Relaxed structures: Sc3Co2In4

One point defect at a time was put into Sc3Co2In4: Co-on-Sc antisite; Co vacancy (9-fold site); Sc-on-In antisite (10-fold site). The perfect cell has 27 atoms. Its lattice was held, and the atoms relaxed.

Sc3Co2In4 (P-6), spin-polarized, relaxed in r2SCAN (our DFT code):
{"group": "P-6", "cell": {"a": 7.704, "c": 3.348}, "sites": [["Co", "1a", 0, 0, 0], ["Co", "1f", "2/3", "1/3", 0.5], ["In", "1d", "1/3", "2/3", 0.5], ["In", "3k", 0.0009, 0.2625, 0.5], ["Sc", "3j", 0.4165, 0.3721, 0]]}

Sc3Co2In4 (P-6), spin-polarized, relaxed in PBEsol (VASP):
{"group": "P-6", "cell": {"a": 7.631, "c": 3.312}, "sites": [["Co", "1a", 0, 0, 0], ["Co", "1d", "1/3", "2/3", 0.5], ["In", "1f", "2/3", "1/3", 0.5], ["In", "3k", 0.2636, 0.2617, 0.5], ["Sc", "3j", 0.0474, 0.4193, 0]]}

A neutral Co-on-Sc antisite in Sc3Co2In4 (P-6), 27-atom cell, spin-polarized, relaxed in r2SCAN (our DFT code):
27
Lattice="7.7039 0 0 -3.852 6.6718 0 0 0 10.0455" pbc="T T T"
Co 0.016 0.07 0
Sc 1.222 2.858 0
Sc -2.002 4.207 0
Co 0.57 5.793 0
In 2.077 0.031 1.638
In 3.867 2.241 1.573
In 2.801 4.984 1.638
In -1.01 1.787 1.716
Co -0.004 4.432 1.802
Co 0.016 0.002 3.326
Sc 0.817 6.412 3.329
Sc 1.302 2.775 3.358
Sc -2.094 4.202 3.351
In 2.037 0.005 5.023
In -0.99 1.753 5.023
In 3.87 2.236 5.023
Co 0.009 4.46 5.023
In 2.834 4.945 5.023
Co 0.016 0.002 6.719
Sc 1.302 2.775 6.687
Sc -2.094 4.202 6.695
Sc 0.817 6.412 6.716
Co -0.004 4.432 8.244
In -1.01 1.787 8.329
In 2.077 0.031 8.407
In 2.801 4.984 8.408
In 3.867 2.241 8.472

A neutral Co-on-Sc antisite in Sc3Co2In4 (P-6), 27-atom cell, spin-polarized, relaxed in PBEsol (VASP):
27
Lattice="7.6311 0 0 -3.8156 6.6088 0 0 0 9.935" pbc="T T T"
Co 0.047 0.076 0
Sc 1.185 2.864 0
Sc -1.963 4.174 0
Co 0.513 5.705 0
In 2.07 0.038 1.612
In 3.828 2.227 1.554
In 2.765 4.96 1.587
In -1.007 1.755 1.683
Co -0.01 4.395 1.811
Sc 1.284 2.758 3.317
Sc -2.061 4.156 3.314
Sc 0.807 6.341 3.297
Co -3.789 6.602 3.285
In 2.028 0.005 4.967
In -0.979 1.728 4.967
In 3.835 2.212 4.967
Co 0.009 4.406 4.967
In 2.812 4.89 4.967
Sc 1.284 2.758 6.618
Sc -2.061 4.156 6.621
Sc 0.807 6.341 6.638
Co -3.789 6.602 6.65
Co -0.01 4.395 8.124
In 2.07 0.038 8.323
In -1.007 1.755 8.252
In 2.765 4.96 8.348
In 3.828 2.227 8.381

A neutral Co vacancy (9-fold site) in Sc3Co2In4 (P-6), 27-atom cell, spin-polarized, relaxed in r2SCAN (our DFT code):
{"group": "P-6", "cell": {"a": 7.704, "c": 10.045}, "sites": [["Co", "1b", 0, 0, 0.5], ["Co", "2g", 0, 0, 0.1716], ["Co", "2h", "1/3", "2/3", 0.3385], ["In", "1e", "2/3", "1/3", 0], ["In", "2i", "2/3", "1/3", 0.3251], ["In", "3j", 0.26, 0.0079, 0], ["In", "6l", 0.2643, 0.0012, 0.3351], ["Sc", "3k", 0.0388, 0.6279, 0.5], ["Sc", "6l", 0.0531, 0.6272, 0.1684]]}

A neutral Co vacancy (9-fold site) in Sc3Co2In4 (P-6), 27-atom cell, spin-polarized, relaxed in PBEsol (VASP):
{"group": "P-6", "cell": {"a": 7.631, "c": 9.935}, "sites": [["Co", "1b", 0, 0, 0.5], ["Co", "2g", 0, 0, 0.1733], ["Co", "2h", "1/3", "2/3", 0.3384], ["In", "1e", "2/3", "1/3", 0], ["In", "2i", "2/3", "1/3", 0.325], ["In", "3j", 0.2599, 0.0098, 0], ["In", "6l", 0.2654, 0.0017, 0.335], ["Sc", "3k", 0.0416, 0.6277, 0.5], ["Sc", "6l", 0.0565, 0.6274, 0.1676]]}

A neutral Sc-on-In antisite (10-fold site) in Sc3Co2In4 (P-6), 27-atom cell, spin-polarized, relaxed in r2SCAN (our DFT code):
27
Lattice="7.7039 0 0 -3.852 6.6718 0 0 0 10.0455" pbc="T T T"
Sc 1.223 2.752 0.01
In 6.618 1.654 1.674
In 3.806 2.275 1.674
Co 0.086 4.452 1.674
Sc 2.978 5.112 1.674
In -1.864 6.627 1.674
Sc 1.223 2.752 3.339
Co 0.017 0.034 3.401
Sc -2.002 4.142 3.368
Sc 0.746 6.387 3.361
In 3.846 2.237 4.995
Co 0.002 4.444 5.048
In 2.834 4.907 4.973
In 2.034 0.001 5.058
In 6.674 1.751 5.075
Sc 1.276 2.777 6.697
Sc -2.108 4.206 6.697
Sc 0.847 6.358 6.697
Co 3.835 6.634 6.697
In 2.034 0.001 8.336
In 6.674 1.751 8.319
Co 0.002 4.444 8.346
In 3.846 2.237 8.399
In 2.834 4.907 8.421
Co 0.017 0.034 9.993
Sc -2.002 4.142 10.026
Sc 0.746 6.387 10.033

A neutral Sc-on-In antisite (10-fold site) in Sc3Co2In4 (P-6), 27-atom cell, spin-polarized, relaxed in PBEsol (VASP):
27
Lattice="7.6311 0 0 -3.8156 6.6088 0 0 0 9.935" pbc="T T T"
Sc 1.195 2.758 0.01
In 6.591 1.582 1.656
In 3.776 2.266 1.656
Co 0.072 4.396 1.656
Sc 3.047 5.16 1.656
In -1.914 6.608 1.656
Sc 1.195 2.758 3.302
Sc -1.94 4.109 3.326
Sc 0.731 6.29 3.316
Co 0.005 0.02 3.496
In 3.807 2.213 4.913
In 6.591 1.751 5.035
Co -0.004 4.4 5.014
In 2.786 4.83 4.957
In -1.773 6.607 5.015
Sc 1.253 2.72 6.623
Sc -2.112 4.179 6.623
Sc 0.839 6.297 6.623
Co 3.808 6.579 6.623
In 6.591 1.751 8.212
Co -0.004 4.4 8.233
In -1.773 6.607 8.231
In 3.807 2.213 8.334
In 2.786 4.83 8.289
Co 0.005 0.02 9.75
Sc -1.94 4.109 9.921
Sc 0.731 6.29 9.93
